Relaxed structures: P-3m1 TiSe2(0001) on C2/m BaBiO3(111)

10 cells of TiSe2(0001) on 2 of BaBiO3(111), with [1-100] along [1-10]; the film is strained by −0.2% and −1.7% in the plane and +1.2% along its normal. The learned potential PET-MAD placed the film on the substrate, for up to three pairs of terminations. DFT then relaxed up to 6 Å on each side of the interface, with the rest of the substrate held and the rest of the film rigid, and the same atoms of each slab alone.

The interface (32 Ba, 32 Bi, 96 O, 40 Se and 20 Ti atoms), relaxed in r2SCAN+rVV10:
220
Lattice="6.1297 0 0 0.0748 17.4355 0 0 0 48" pbc="T T F"
O 1.384 8.537 6.549
O 1.421 17.254 6.549
O 5.198 4.206 6.604
O 5.235 12.924 6.604
Bi 3.338 4.167 7.437
Bi 3.376 12.885 7.437
Ba 0.077 1.999 7.508
Ba 0.115 10.716 7.508
O 3.271 1.897 7.638
Ba 0.174 6.297 7.596
O 3.308 10.614 7.638
Ba 0.212 15.015 7.596
Bi 3.009 8.537 7.743
Bi 3.047 17.255 7.743
O 3.076 6.429 7.8
O 3.113 15.147 7.8
O 4.96 8.492 8.534
O 4.998 17.21 8.534
O 1.153 3.945 9.004
O 1.19 12.663 9.004
O 4.202 4.19 9.426
O 4.239 12.908 9.426
O 1.973 8.65 9.523
O 2.01 17.368 9.523
O 0.086 6.284 10.432
O 0.124 15.001 10.432
Bi 6.025 4.185 10.62
Bi 6.055 8.528 10.646
Bi 6.063 12.903 10.62
Bi 6.093 17.245 10.646
Ba 2.96 2.105 10.658
Ba 2.962 6.267 10.651
Ba 2.998 10.823 10.658
Ba 2.999 14.985 10.651
O 5.798 2.1 10.865
O 5.836 10.818 10.865
O 1.617 4.171 11.868
O 1.654 12.888 11.868
O 4.225 8.228 12.009
O 4.263 16.945 12.009
O 4.783 4.508 12.334
O 4.82 13.226 12.334
O 1.262 8.565 12.476
O 1.299 17.283 12.476
O 3.197 1.941 13.453
O 3.235 10.659 13.453
Ba 6.014 1.996 13.684
Bi 2.973 4.204 13.71
Ba 6.062 6.412 13.737
Bi 2.992 8.563 13.71
Ba 6.052 10.713 13.684
Bi 3.011 12.922 13.71
Ba 6.099 15.13 13.737
Bi 3.029 17.281 13.71
O 2.749 6.466 13.968
O 2.787 15.184 13.968
O 4.723 8.56 14.945
O 4.76 17.278 14.945
O 1.164 3.9 15.087
O 1.201 12.617 15.087
O 1.721 0.18 15.412
O 1.759 8.898 15.412
O 4.33 4.237 15.553
O 4.367 12.955 15.553
O 0.173 6.331 16.53
O 0.211 15.049 16.53
Ba 3.001 2.085 16.814
Bi 6.06 4.235 16.788
Ba 2.99 6.386 16.762
Bi 6.079 8.594 16.788
Ba 3.038 10.802 16.814
Bi 6.098 12.953 16.788
Ba 3.028 15.103 16.762
Bi 6.116 17.312 16.788
O 5.818 2.139 17.045
O 5.855 10.856 17.045
O 1.661 4.233 18.023
O 1.698 12.95 18.023
O 4.27 8.29 18.164
O 4.307 17.007 18.164
O 4.827 4.57 18.489
O 4.864 13.288 18.489
O 1.306 8.627 18.63
O 1.343 17.345 18.63
O 3.241 2.003 19.608
O 3.279 10.721 19.608
Ba 6.058 2.058 19.839
Ba 6.096 10.775 19.839
Bi 3.017 4.266 19.865
Ba 6.106 6.474 19.891
Bi 3.036 8.625 19.865
Bi 3.055 12.984 19.865
Ba 6.144 15.192 19.891
Bi 3.074 17.343 19.865
O 2.793 6.529 20.123
O 2.831 15.246 20.123
O 4.767 8.622 21.1
O 4.804 17.34 21.1
O 1.208 3.962 21.241
O 1.245 12.679 21.241
O 1.765 0.242 21.566
O 1.803 8.96 21.566
O 4.374 4.299 21.708
O 4.411 13.017 21.708
O 0.217 6.393 22.685
O 0.255 15.111 22.685
Bi 6.104 4.297 22.943
Ba 3.034 6.447 22.916
Bi 6.123 8.656 22.943
Bi 6.142 13.015 22.943
Ba 3.072 15.165 22.916
Bi 6.16 17.373 22.943
Ba 3.045 2.146 22.969
Ba 3.082 10.864 22.969
O 5.862 2.201 23.2
O 5.899 10.918 23.2
O 1.705 4.295 24.177
O 1.742 13.012 24.177
O 4.314 8.351 24.319
O 4.351 17.069 24.319
O 4.871 4.632 24.644
O 4.908 13.35 24.644
O 1.35 8.689 24.785
O 1.387 17.407 24.785
O 3.25 2.062 25.776
O 3.291 10.767 25.848
Ba 6.111 2.06 26.007
Bi 3.053 4.33 26.009
Ba 6.155 6.567 26.014
Bi 3.088 8.659 26.027
Bi 3.1 13.06 26.045
Bi 3.125 17.396 26.026
O 2.893 6.544 26.144
Ba 0.047 10.809 26.078
Ba 0.069 15.269 26.063
O 2.937 15.285 26.18
O 1.081 4.207 27.115
O 4.91 8.598 27.193
O 4.959 17.413 27.197
O 1.272 12.902 27.491
O 1.789 0.198 27.639
O 1.815 8.838 27.642
O 4.279 13.144 27.937
O 4.212 4.346 27.953
O 0.106 15.251 28.741
O 6.029 6.388 28.828
O 5.806 10.846 28.77
Bi 6.141 4.317 28.903
O 5.846 2.268 28.97
Ba 2.885 6.553 29.012
Ba 2.965 10.864 29.023
Ba 2.875 15.264 29.012
Ba 2.953 2.138 29.081
Bi 6.035 13.045 29.125
Bi 5.836 8.732 29.175
Bi 5.908 17.364 29.172
O 3.924 8.707 29.945
O 3.997 17.296 29.94
O 1.712 4.321 29.997
O 2.298 13.038 30.697
Se 5.112 11.275 32.325
Se 5.132 14.849 32.319
Se 5.091 0.907 32.439
Se 2.033 2.616 32.447
Se 5.111 4.346 32.409
Se 2.049 6.072 32.442
Se 5.12 7.785 32.441
Se 2.06 9.521 32.361
Se 2.101 13.058 32.426
Se 2.093 16.606 32.357
Ti 0.051 9.52 33.923
Ti 3.123 11.186 33.912
Ti 6.024 13.049 33.856
Ti 3.146 14.932 33.901
Ti 0.086 16.583 33.916
Ti 3.099 0.897 33.976
Ti 0.035 2.598 33.984
Ti 3.1 4.34 33.978
Ti 0.047 6.072 33.983
Ti 3.123 7.783 33.973
Se 1.06 11.356 35.362
Se 4.082 13.058 35.375
Se 1.08 14.761 35.352
Se 1.025 0.835 35.489
Se 4.1 2.604 35.513
Se 1.044 4.342 35.51
Se 4.114 6.076 35.511
Se 1.057 7.845 35.492
Se 4.14 9.559 35.475
Se 4.172 16.551 35.471
Se 5.128 0.85 38.494
Se 2.07 2.594 38.494
Se 5.143 4.337 38.494
Se 2.085 6.081 38.494
Se 5.158 7.824 38.494
Se 2.1 9.568 38.494
Se 5.173 11.311 38.494
Se 2.115 13.055 38.494
Se 5.188 14.798 38.494
Se 2.13 16.542 38.494
Ti 3.089 0.837 40.028
Ti 0.031 2.58 40.028
Ti 3.103 4.324 40.028
Ti 0.046 6.067 40.028
Ti 3.118 7.811 40.028
Ti 0.061 9.554 40.028
Ti 3.133 11.298 40.028
Ti 0.076 13.041 40.028
Ti 3.148 14.785 40.028
Ti 0.091 16.528 40.028
Se 1.054 0.845 41.559
Se 4.127 2.588 41.559
Se 1.069 4.332 41.559
Se 4.141 6.075 41.559
Se 1.084 7.819 41.559
Se 4.157 9.562 41.559
Se 1.099 11.306 41.559
Se 4.171 13.05 41.559
Se 1.114 14.793 41.559
Se 4.186 16.537 41.559

The strained slab of P-3m1 TiSe2(0001) alone (40 Se and 20 Ti atoms), relaxed in r2SCAN+rVV10:
60
Lattice="6.1297 0 0 0.0748 17.4355 0 0 0 22.4" pbc="T T F"
Se 5.097 0.864 6.545
Se 2.039 2.596 6.545
Se 5.111 4.351 6.544
Se 2.054 6.084 6.545
Se 5.126 7.839 6.544
Se 2.069 9.571 6.545
Se 5.141 11.325 6.543
Se 2.084 13.058 6.545
Se 5.156 14.812 6.543
Se 2.099 16.544 6.545
Ti 3.062 0.866 8.082
Ti 6.133 2.584 8.081
Ti 3.076 4.354 8.081
Ti 6.148 6.072 8.081
Ti 3.091 7.841 8.082
Ti 6.164 9.559 8.081
Ti 3.106 11.328 8.082
Ti 6.178 13.045 8.081
Ti 3.121 14.815 8.082
Ti 6.193 16.532 8.082
Se 1.025 0.859 9.612
Se 4.096 2.592 9.611
Se 1.039 4.346 9.611
Se 4.112 6.08 9.61
Se 1.055 7.833 9.611
Se 4.127 9.567 9.611
Se 1.07 11.32 9.612
Se 4.142 13.054 9.611
Se 1.085 14.807 9.612
Se 4.157 16.54 9.611
Se 5.121 0.85 12.67
Se 2.064 2.593 12.67
Se 5.136 4.337 12.67
Se 2.079 6.08 12.67
Se 5.151 7.824 12.67
Se 2.094 9.567 12.67
Se 5.166 11.311 12.67
Se 2.109 13.054 12.67
Se 5.181 14.798 12.67
Se 2.124 16.541 12.67
Ti 3.082 0.836 14.203
Ti 0.025 2.58 14.203
Ti 3.097 4.323 14.203
Ti 0.04 6.067 14.203
Ti 3.112 7.81 14.203
Ti 0.055 9.554 14.203
Ti 3.127 11.297 14.203
Ti 0.07 13.041 14.203
Ti 3.142 14.784 14.203
Ti 0.085 16.528 14.203
Se 1.048 0.844 15.734
Se 4.12 2.588 15.734
Se 1.063 4.331 15.734
Se 4.135 6.075 15.734
Se 1.078 7.819 15.734
Se 4.15 9.562 15.734
Se 1.093 11.306 15.734
Se 4.165 13.049 15.734
Se 1.108 14.793 15.734
Se 4.18 16.536 15.734

The interface (32 Ba, 32 Bi, 96 O, 40 Se and 20 Ti atoms), relaxed in r2SCAN+rVV10:
220
Lattice="6.1297 0 0 0.0748 17.4355 0 0 0 48" pbc="T T F"
O 1.427 4.092 6.54
O 1.464 12.81 6.54
O 4.74 4.223 6.734
O 4.778 12.941 6.734
Ba 6.054 2.254 7.657
Ba 6.092 10.972 7.657
Bi 3.014 4.151 7.757
Ba 0.032 6.036 7.768
Bi 3.045 8.529 7.82
Bi 3.051 12.868 7.757
Ba 0.069 14.753 7.768
Bi 3.082 17.247 7.82
O 3.19 2.045 8.065
O 2.83 6.242 8.144
O 3.227 10.763 8.065
O 2.867 14.959 8.144
O 4.965 8.451 8.607
O 5.002 17.169 8.607
O 1.217 3.911 9.261
O 1.254 12.629 9.261
O 4.282 4.214 9.632
O 1.943 8.624 9.599
O 4.319 12.931 9.632
O 1.98 17.342 9.599
O 0.09 6.272 10.629
O 0.128 14.989 10.629
Ba 2.95 2.059 10.841
Ba 2.949 6.283 10.845
Bi 6.07 8.513 10.778
Ba 2.987 10.777 10.841
Ba 2.986 15.001 10.845
Bi 6.108 17.231 10.778
Bi 6.023 4.182 10.87
Bi 6.061 12.9 10.87
O 5.821 2.095 11.045
O 5.858 10.813 11.045
O 1.617 4.171 12.076
O 1.654 12.888 12.076
O 4.225 8.228 12.217
O 4.263 16.945 12.217
O 4.783 4.508 12.542
O 4.82 13.226 12.542
O 1.262 8.565 12.683
O 1.299 17.283 12.683
O 3.197 1.941 13.661
O 3.235 10.659 13.661
Ba 6.014 1.996 13.892
Bi 2.973 4.204 13.918
Ba 6.062 6.412 13.944
Bi 2.992 8.563 13.918
Ba 6.052 10.713 13.892
Bi 3.011 12.922 13.918
Ba 6.099 15.13 13.944
Bi 3.029 17.281 13.918
O 2.749 6.466 14.176
O 2.787 15.184 14.176
O 4.723 8.56 15.153
O 4.76 17.278 15.153
O 1.164 3.9 15.294
O 1.201 12.617 15.294
O 1.721 0.18 15.619
O 1.759 8.898 15.619
O 4.33 4.237 15.761
O 4.367 12.955 15.761
O 0.173 6.331 16.738
O 0.211 15.049 16.738
Ba 3.001 2.085 17.022
Bi 6.06 4.235 16.996
Ba 2.99 6.386 16.969
Bi 6.079 8.594 16.996
Ba 3.038 10.802 17.022
Bi 6.098 12.953 16.996
Ba 3.028 15.103 16.969
Bi 6.116 17.312 16.996
O 5.818 2.139 17.253
O 5.855 10.856 17.253
O 1.661 4.233 18.23
O 1.698 12.95 18.23
O 4.27 8.29 18.372
O 4.307 17.007 18.372
O 4.827 4.57 18.697
O 4.864 13.288 18.697
O 1.306 8.627 18.838
O 1.343 17.345 18.838
O 3.241 2.003 19.816
O 3.279 10.721 19.816
Ba 6.058 2.058 20.047
Ba 6.096 10.775 20.047
Bi 3.017 4.266 20.073
Ba 6.106 6.474 20.099
Bi 3.036 8.625 20.073
Bi 3.055 12.984 20.073
Ba 6.144 15.192 20.099
Bi 3.074 17.343 20.073
O 2.793 6.529 20.33
O 2.831 15.246 20.33
O 4.767 8.622 21.308
O 4.804 17.34 21.308
O 1.208 3.962 21.449
O 1.245 12.679 21.449
O 1.765 0.242 21.774
O 1.803 8.96 21.774
O 4.374 4.299 21.915
O 4.411 13.017 21.915
O 0.217 6.393 22.893
O 0.255 15.111 22.893
Ba 3.034 6.447 23.124
Ba 3.072 15.165 23.124
Ba 3.045 2.146 23.176
Bi 6.104 4.297 23.15
Bi 6.123 8.656 23.15
Ba 3.082 10.864 23.176
Bi 6.142 13.015 23.15
Bi 6.16 17.373 23.15
O 5.862 2.201 23.408
O 5.899 10.918 23.408
O 1.705 4.295 24.385
O 1.742 13.012 24.385
O 4.314 8.351 24.526
O 4.351 17.069 24.526
O 4.871 4.632 24.851
O 4.908 13.35 24.851
O 1.35 8.689 24.993
O 1.387 17.407 24.993
O 3.253 2.019 26.103
O 3.226 10.78 26.101
Ba 0.011 2.137 26.166
Ba 0.051 6.526 26.222
Bi 3.077 8.662 26.207
Ba 6.159 10.847 26.197
Bi 3.101 17.372 26.214
Bi 3.066 4.389 26.262
Bi 3.055 13.037 26.26
Ba 6.176 15.271 26.262
O 2.857 6.553 26.41
O 2.886 15.291 26.429
O 4.944 8.641 27.253
O 1.167 12.918 27.522
O 1.204 4.192 27.613
O 4.702 17.218 27.685
O 1.684 0.173 27.909
O 1.786 8.827 27.925
O 4.218 4.554 28.288
O 4.201 13.108 28.381
O 5.622 2.168 28.729
O 0.19 15.23 28.939
O 0.158 6.636 28.98
O 6.072 10.764 28.992
Ba 3.06 2.15 29.056
Bi 5.989 8.696 29.143
Ba 3.045 15.385 29.183
Bi 6.077 0.091 29.33
Bi 6.036 4.236 29.295
Ba 2.865 6.655 29.334
Ba 2.935 10.777 29.338
Bi 6.099 13.111 29.285
O 4.184 8.683 30.021
O 3.979 0.042 30.659
O 1.421 8.764 30.773
O 1.232 1.982 30.858
Se 1.39 12.238 32.327
Se 4.425 13.99 32.271
Se 1.361 15.781 32.298
Se 4.27 0.067 32.436
Se 4.331 3.553 32.369
Se 1.33 5.292 32.401
Se 4.407 7.016 32.44
Se 4.431 10.514 32.407
Se 1.26 1.852 32.582
Se 1.324 8.771 32.56
Ti 5.463 15.69 33.845
Ti 5.479 12.284 33.902
Ti 2.393 14.018 33.877
Ti 5.256 1.853 33.979
Ti 2.35 3.628 34.026
Ti 5.422 5.286 33.989
Ti 2.415 6.943 33.988
Ti 5.314 8.776 33.997
Ti 2.443 10.63 33.962
Ti 2.327 17.402 33.985
Se 0.218 0.033 35.398
Se 0.356 10.541 35.414
Se 0.361 14.012 35.418
Se 3.439 15.697 35.417
Se 3.285 1.784 35.475
Se 0.274 3.531 35.49
Se 0.326 7.037 35.458
Se 3.354 8.792 35.484
Se 3.442 12.327 35.457
Se 3.401 5.287 35.571
Se 4.374 0.06 38.488
Se 1.316 1.804 38.488
Se 4.389 3.548 38.488
Se 1.331 5.291 38.488
Se 4.404 7.035 38.488
Se 1.346 8.778 38.488
Se 4.419 10.522 38.488
Se 1.361 12.265 38.488
Se 4.434 14.009 38.488
Se 1.376 15.752 38.488
Ti 2.334 0.047 40.021
Ti 5.407 1.791 40.021
Ti 2.35 3.534 40.021
Ti 5.422 5.278 40.021
Ti 2.364 7.021 40.021
Ti 5.437 8.765 40.021
Ti 2.379 10.508 40.021
Ti 5.452 12.252 40.021
Ti 2.394 13.995 40.021
Ti 5.467 15.739 40.021
Se 0.3 0.055 41.553
Se 3.373 1.799 41.553
Se 0.315 3.542 41.553
Se 3.388 5.286 41.553
Se 0.33 7.029 41.553
Se 3.402 8.773 41.553
Se 0.345 10.517 41.553
Se 3.418 12.26 41.553
Se 0.36 14.004 41.553
Se 3.432 15.747 41.553
